Relaxed crystal structures

TmOsH5 (Cmcm), relaxed in r2SCAN:
{"group": "Cmcm", "cell": {"a": 4.693, "b": 8.233, "c": 6.069}, "sites": [["Tm", "4c", 0, 0.328, 0.25], ["Os", "4a", 0, 0, 0], ["H", "4c", 0, 0.8866, 0.25], ["H", "16h", 0.2331, 0.372, 0.5646]]}

Si3H4 (I-42d), relaxed in r2SCAN:
{"group": "I-42d", "cell": {"a": 6.682, "c": 9.73}, "sites": [["Si", "4a", 0, 0, 0], ["Si", "8d", 0.1681, 0.25, 0.125], ["H", "16e", 0.3011, 0.35, 0.0235]]}

Si3H4 (I-4m2), no spin, relaxed in r2SCAN:
{"group": "I-4m2", "cell": {"a": 4.047, "c": 13.773}, "sites": [["Si", "2a", 0, 0, 0], ["Si", "4f", 0, 0.5, 0.0931], ["H", "8i", 0.7867, 0, 0.659]]}

Na2PtH4 (I4/mmm), relaxed in PBE0:
{"group": "I4/mmm", "cell": {"a": 5.26, "c": 6.661}, "sites": [["Pt", "2a", 0, 0, 0], ["Na", "4d", 0, 0.5, 0.25], ["H", "8h", 0.2211, 0.2211, 0]]}

Si3H4 (P3), relaxed in r2SCAN:
{"group": "P3", "cell": {"a": 3.967, "c": 7.342}, "sites": [["Si", "1a", 0, 0, 0.3933], ["Si", "1b", "1/3", "2/3", 0.2964], ["Si", "1a", 0, 0, 0.7136], ["H", "1b", "1/3", "2/3", 0.0931], ["H", "3d", 0.3489, 0.0052, 0.7852]]}

Si3H4 (P21), no spin, relaxed in r2SCAN:
{"group": "P2_1", "cell": {"a": 6.611, "b": 3.955, "c": 8.714, "beta": 104.4}, "sites": [["Si", "2a", 0.0959, 0.1791, 0.0451], ["Si", "2a", 0.5961, 0.6822, 0.0426], ["Si", "2a", 0.1904, 0.25, 0.3208], ["H", "2a", 0.6517, 0.6792, 0.2196], ["H", "2a", 0.2048, 0.6186, 0.3497], ["H", "2a", 0.3978, 0.1052, 0.3968], ["H", "2a", 0.029, 0.1175, 0.3963]]}

GeSi2H4 (P21/c), relaxed in r2SCAN:
{"group": "P2_1/a", "cell": {"a": 6.794, "b": 7.797, "c": 9.443, "beta": 105.12}, "sites": [["Ge", "4e", 0.1044, 0.1234, 0.054], ["Si", "4e", 0.0938, 0.6264, 0.0311], ["Si", "4e", 0.192, 0.0862, 0.3129], ["H", "4e", 0.1573, 0.64, 0.1942], ["H", "4e", 0.2364, 0.2525, 0.3912], ["H", "4e", 0.0214, 0.0012, 0.3562], ["H", "4e", 0.3752, 0.9753, 0.3565]]}

Mg2RuH4 (Cmcm), relaxed in r2SCAN:
{"group": "Cmcm", "cell": {"a": 6.964, "b": 8.345, "c": 4.787}, "sites": [["Ru", "4c", 0, 0.1323, 0.25], ["Mg", "8g", 0.2905, 0.3586, 0.25], ["H", "8g", 0.2408, 0.1124, 0.25], ["H", "8f", 0, 0.2788, 0.4848]]}

Li2Mg7H8Te4 (I-4), relaxed in r2SCAN:
{"group": "I-4", "cell": {"a": 4.483, "c": 41.549}, "sites": [["Mg", "4f", 0, 0.5, 0.9827], ["Li", "4f", 0, 0.5, 0.0483], ["Mg", "4f", 0, 0.5, 0.9112], ["Mg", "4f", 0, 0.5, 0.1705], ["Mg", "2d", 0, 0.5, 0.75], ["Te", "4e", 0, 0, 0.1303], ["Te", "4e", 0, 0, 0.2898], ["H", "8g", 0.8051, 0.7074, 0.0179], ["H", "8g", 0.3285, 0.7679, 0.0577]]}

Si3H4 (P21/m), relaxed in r2SCAN:
{"group": "P2_1/m", "cell": {"a": 11.106, "b": 3.875, "c": 5.373, "beta": 101.99}, "sites": [["Si", "2e", 0.0515, 0.25, 0.0882], ["Si", "2e", 0.2562, 0.25, 0.0374], ["Si", "2e", 0.3563, 0.75, 0.2181], ["H", "2e", 0.052, 0.25, 0.3658], ["H", "2e", 0.2532, 0.25, 0.759], ["H", "2e", 0.3545, 0.75, 0.4942], ["H", "2e", 0.4875, 0.75, 0.1945]]}

Na2PdH4 (P4/mmm), relaxed in r2SCAN:
{"group": "P4/mmm", "cell": {"a": 5.213, "c": 3.266}, "sites": [["Pd", "1a", 0, 0, 0], ["Na", "2e", 0, 0.5, 0.5], ["H", "4j", 0.223, 0.223, 0]]}

K2PtH4 (P4/mmm), relaxed in PBE0:
{"group": "P4/mmm", "cell": {"a": 5.695, "c": 3.933}, "sites": [["Pt", "1a", 0, 0, 0], ["K", "2e", 0, 0.5, 0.5], ["H", "4j", 0.2053, 0.2053, 0]]}

K2PtH4 (P4/mmm), relaxed in r2SCAN:
{"group": "P4/mmm", "cell": {"a": 5.649, "c": 3.914}, "sites": [["Pt", "1a", 0, 0, 0], ["K", "2e", 0, 0.5, 0.5], ["H", "4j", 0.2068, 0.2068, 0]]}
